Relaxed structures: Fm-3m YN(100) on R-3m MgCN2(01-12)

4 cells of YN(100) on 3 of MgCN2(01-12), with [001] along [01-1-1]; the film is strained by +3.6% and −0.5% in the plane and −0.4% along its normal. The learned potential PET-MAD placed the film on the substrate, for up to three pairs of terminations. DFT then relaxed up to 6 Å on each side of the interface, with the rest of the substrate held and the rest of the film rigid, and the same atoms of each slab alone.

The interface (21 C, 21 Mg, 82 N and 40 Y atoms), relaxed in r2SCAN+rVV10:
164
Lattice="0 5.0642 0 -9.7286 0 0 0 0 56" pbc="T T F"
N -8.109 2.479 7.485
N -4.866 2.479 7.485
N -1.623 2.479 7.485
C -8.107 1.314 7.811
C -4.864 1.314 7.811
C -1.621 1.314 7.811
Mg -6.487 3.781 7.924
Mg -3.244 3.781 7.924
Mg -0.001 3.781 7.924
N -8.108 0.133 8.178
N -4.865 0.133 8.178
N -1.622 0.133 8.178
N -6.487 3.556 10.057
N -3.244 3.556 10.057
N -0.001 3.556 10.057
Mg -8.108 4.945 10.419
Mg -4.866 4.945 10.419
Mg -1.623 4.945 10.419
C -6.487 2.411 10.47
C -3.244 2.411 10.47
C -0.001 2.411 10.47
N -6.486 1.263 10.883
N -3.244 1.263 10.883
N -0.001 1.263 10.883
N -8.107 4.582 12.602
N -4.864 4.582 12.602
N -1.621 4.582 12.602
Mg -6.486 0.911 13.055
Mg -3.243 0.911 13.055
Mg 0 0.911 13.055
C -8.107 3.443 13.055
C -4.864 3.443 13.055
C -1.621 3.443 13.055
N -8.107 2.304 13.508
N -4.864 2.304 13.508
N -1.621 2.304 13.508
N -6.486 0.556 15.211
N -3.243 0.556 15.211
N 0 0.556 15.211
Mg -8.107 1.949 15.664
Mg -4.864 1.949 15.664
Mg -1.621 1.949 15.664
C -6.486 4.481 15.664
C -3.243 4.481 15.664
C 0 4.481 15.664
N -6.486 3.343 16.117
N -3.243 3.343 16.117
N 0 3.343 16.117
N -8.107 1.594 17.821
N -4.864 1.594 17.821
N -1.621 1.594 17.821
C -8.107 0.456 18.274
C -4.864 0.456 18.274
C -1.621 0.456 18.274
Mg -6.486 2.988 18.274
Mg -3.243 2.988 18.274
Mg 0 2.988 18.274
N -8.107 4.381 18.727
N -4.864 4.381 18.727
N -1.621 4.381 18.727
N 0 2.692 20.437
N -6.485 2.658 20.474
N -3.244 2.657 20.474
C -6.496 1.498 20.861
C -3.233 1.498 20.862
C 0 1.552 20.874
Mg -4.865 4.047 20.898
Mg -8.122 4.055 20.897
Mg -1.607 4.054 20.897
N -6.511 0.341 21.246
N -3.218 0.34 21.246
N 0 0.416 21.318
N -8.171 3.826 23.125
N -1.557 3.825 23.126
N -4.866 3.833 23.239
Mg -6.489 0.099 23.391
Mg -3.24 0.097 23.391
C -4.865 2.601 23.384
Mg -0.001 0.284 23.467
N -4.864 1.413 23.523
C -8.067 2.669 23.527
C -1.663 2.668 23.527
N -7.986 1.513 23.912
N -1.745 1.512 23.911
Y -7.317 1.377 26.53
Y -2.428 1.377 26.53
N -4.872 1.312 26.631
N -0.007 1.256 26.627
Y -0.008 3.943 26.625
N -7.293 3.957 26.566
Y -4.872 3.951 26.567
N -2.452 3.958 26.566
N -7.31 1.411 28.925
Y -4.872 1.394 28.927
N -2.435 1.411 28.925
Y -0.008 1.39 28.939
Y -7.291 3.914 28.931
N -4.872 3.911 28.914
Y -2.454 3.914 28.931
N -0.008 3.901 28.907
Y -7.305 1.387 31.359
N -4.872 1.387 31.359
Y -2.44 1.387 31.359
N -0.008 1.387 31.359
N -7.305 3.919 31.359
Y -4.872 3.919 31.359
N -2.44 3.919 31.359
Y -0.008 3.919 31.359
N -7.305 1.387 33.792
Y -4.872 1.387 33.792
N -2.44 1.387 33.792
Y -0.008 1.387 33.792
Y -7.305 3.919 33.792
N -4.872 3.919 33.792
Y -2.44 3.919 33.792
N -0.008 3.919 33.792
Y -7.305 1.387 36.224
N -4.872 1.387 36.224
Y -2.44 1.387 36.224
N -0.008 1.387 36.224
N -7.305 3.919 36.224
Y -4.872 3.919 36.224
N -2.44 3.919 36.224
Y -0.008 3.919 36.224
N -7.305 1.387 38.657
Y -4.872 1.387 38.657
N -2.44 1.387 38.657
Y -0.008 1.387 38.657
Y -7.305 3.919 38.657
N -4.872 3.919 38.657
Y -2.44 3.919 38.657
N -0.008 3.919 38.657
Y -7.305 1.387 41.09
N -4.872 1.387 41.09
Y -2.44 1.387 41.09
N -0.008 1.387 41.09
N -7.305 3.919 41.09
Y -4.872 3.919 41.09
N -2.44 3.919 41.09
Y -0.008 3.919 41.09
N -7.305 1.387 43.522
Y -4.872 1.387 43.522
N -2.44 1.387 43.522
Y -0.008 1.387 43.522
Y -7.305 3.919 43.522
N -4.872 3.919 43.522
Y -2.44 3.919 43.522
N -0.008 3.919 43.522
Y -7.303 1.387 45.96
N -4.874 1.385 45.977
Y -2.439 1.387 45.96
N -0.01 1.385 45.977
N -7.306 3.917 45.977
Y -4.871 3.92 45.96
N -2.442 3.917 45.977
Y -0.007 3.92 45.96
N -7.306 1.384 48.288
Y -4.873 1.383 48.318
N -2.442 1.384 48.288
Y -0.009 1.383 48.318
Y -7.305 3.915 48.318
N -4.874 3.916 48.288
Y -2.441 3.915 48.318
N -0.01 3.916 48.288

The strained slab of Fm-3m YN(100) alone (40 N and 40 Y atoms), relaxed in r2SCAN+rVV10:
80
Lattice="0 5.0642 0 -9.7286 0 0 0 0 35.84" pbc="T T F"
Y -7.309 1.52 7.05
Y -2.445 1.52 7.05
Y -4.877 4.053 7.05
Y -0.013 4.052 7.05
N -4.879 1.541 7.09
N -0.015 1.542 7.09
N -7.311 4.074 7.09
N -2.447 4.074 7.09
N -7.31 1.53 9.392
Y -4.878 1.523 9.411
N -2.446 1.53 9.392
Y -0.013 1.524 9.411
Y -7.31 4.056 9.411
N -4.878 4.063 9.392
Y -2.445 4.056 9.411
N -0.014 4.062 9.392
Y -7.31 1.528 11.84
N -4.878 1.528 11.84
Y -2.445 1.528 11.84
N -0.013 1.528 11.84
N -7.31 4.06 11.84
Y -4.878 4.06 11.84
N -2.445 4.06 11.84
Y -0.013 4.06 11.84
N -7.31 1.528 14.273
Y -4.878 1.528 14.273
N -2.445 1.528 14.273
Y -0.013 1.528 14.273
Y -7.31 4.06 14.273
N -4.878 4.06 14.273
Y -2.445 4.06 14.273
N -0.013 4.06 14.273
Y -7.31 1.528 16.706
N -4.878 1.528 16.706
Y -2.445 1.528 16.706
N -0.013 1.528 16.706
N -7.31 4.06 16.706
Y -4.878 4.06 16.706
N -2.445 4.06 16.706
Y -0.013 4.06 16.706
N -7.31 1.528 19.138
Y -4.878 1.528 19.138
N -2.445 1.528 19.138
Y -0.013 1.528 19.138
Y -7.31 4.06 19.138
N -4.878 4.06 19.138
Y -2.445 4.06 19.138
N -0.013 4.06 19.138
Y -7.31 1.528 21.571
N -4.878 1.528 21.571
Y -2.445 1.528 21.571
N -0.013 1.528 21.571
N -7.31 4.06 21.571
Y -4.878 4.06 21.571
N -2.445 4.06 21.571
Y -0.013 4.06 21.571
N -7.31 1.528 24.004
Y -4.878 1.528 24.004
N -2.445 1.528 24.004
Y -0.013 1.528 24.004
Y -7.31 4.06 24.004
N -4.878 4.06 24.004
Y -2.445 4.06 24.004
N -0.013 4.06 24.004
Y -7.309 1.528 26.441
Y -2.444 1.528 26.441
Y -4.876 4.061 26.441
Y -0.012 4.061 26.441
N -4.88 1.526 26.458
N -0.015 1.526 26.458
N -7.312 4.058 26.458
N -2.447 4.058 26.458
N -7.312 1.525 28.769
Y -4.878 1.524 28.799
N -2.447 1.525 28.769
Y -0.014 1.524 28.799
Y -7.31 4.056 28.799
N -4.88 4.057 28.769
Y -2.446 4.056 28.799
N -0.015 4.057 28.769
